Relaxed surfaces of Li8NbO6 (P-1)

Miller indices refer to the conventional cell with roughly a = 5.4 Å, b = 5.5 Å, c = 6.0 Å, alpha = 91.0°, beta = 115.9°, gamma = 119.2°. A slab's termination, or an adsorbate's site, needn't be the most stable one. Unless it was free, the lattice is the bulk crystal's, which may come from another functional.

A (001) slab (48 Li, 6 Nb and 36 O atoms), relaxed in r2SCAN:
90
Lattice="5.3323 0 0 0.0464 9.5386 0 0 0 28.7207" pbc="T T F"
Li 3.745 0.143 7.307
Li 1.048 1.482 7.272
Li 3.54 3.24 7.27
Li 1.102 4.912 7.307
Li 3.737 6.252 7.272
Li 0.897 8.009 7.27
O 1.789 3.182 8.103
O 4.635 4.691 8.13
O 4.479 7.951 8.103
O 1.992 9.46 8.13
O 4.613 1.779 8.154
O 1.97 6.548 8.154
Li 2.736 1.633 9.16
Nb 0.136 3.218 9.237
Li 0.093 6.402 9.16
Nb 2.825 7.987 9.237
Li 0.145 0.013 9.297
Li 2.835 4.782 9.297
O 0.957 1.748 10.501
O 3.856 3.257 10.534
O 1.005 4.631 10.486
O 3.646 6.517 10.501
O 1.213 8.026 10.534
O 3.694 9.4 10.486
Li 1.863 0.219 11.113
Li 4.458 1.496 11.07
Li 2.092 3.142 11.122
Li 4.553 4.988 11.113
Li 1.815 6.265 11.07
Li 4.781 7.911 11.122
Li 3.889 3.312 12.508
Li 1.054 4.609 12.491
Li 1.246 8.081 12.508
Li 3.744 9.379 12.491
Li 0.907 1.709 12.56
Li 3.597 6.478 12.56
O 1.942 0.156 13.131
O 4.44 1.549 13.1
O 2.036 3.151 13.122
O 4.631 4.925 13.131
O 1.797 6.319 13.1
O 4.725 7.92 13.122
Li 2.852 4.687 14.197
Li 0.209 9.457 14.197
Nb 2.871 1.633 14.36
Nb 0.228 6.402 14.36
Li 0.247 3.347 14.524
Li 2.937 8.117 14.524
O 3.707 0.115 15.599
O 1.303 1.716 15.621
O 3.8 3.11 15.589
O 1.064 4.884 15.599
O 3.992 6.485 15.621
O 1.157 7.879 15.589
Li 4.835 1.557 16.161
Li 2.045 3.425 16.23
Li 4.542 4.723 16.212
Li 2.192 6.326 16.161
Li 4.734 8.195 16.23
Li 1.899 9.492 16.212
Li 3.65 0.124 17.598
Li 3.879 3.047 17.608
Li 1.008 4.893 17.598
Li 1.236 7.816 17.608
Li 1.285 1.769 17.651
Li 3.974 6.539 17.651
O 1.886 0.008 18.186
O 4.785 1.518 18.22
O 2.094 3.404 18.235
O 4.575 4.778 18.186
O 2.142 6.287 18.22
O 4.784 8.173 18.235
Li 0.265 3.253 19.424
Li 2.954 8.022 19.424
Nb 0.274 0.047 19.484
Nb 2.964 4.817 19.484
Li 3.007 1.632 19.56
Li 0.364 6.402 19.56
O 3.953 0.084 20.618
O 1.13 1.487 20.567
O 3.796 3.344 20.591
O 1.31 4.853 20.618
O 3.819 6.256 20.567
O 1.153 8.113 20.591
Li 4.694 1.783 21.449
Li 1.998 3.122 21.414
Li 2.052 6.552 21.449
Li 4.687 7.892 21.414
Li 2.202 0.025 21.451
Li 4.891 4.795 21.451
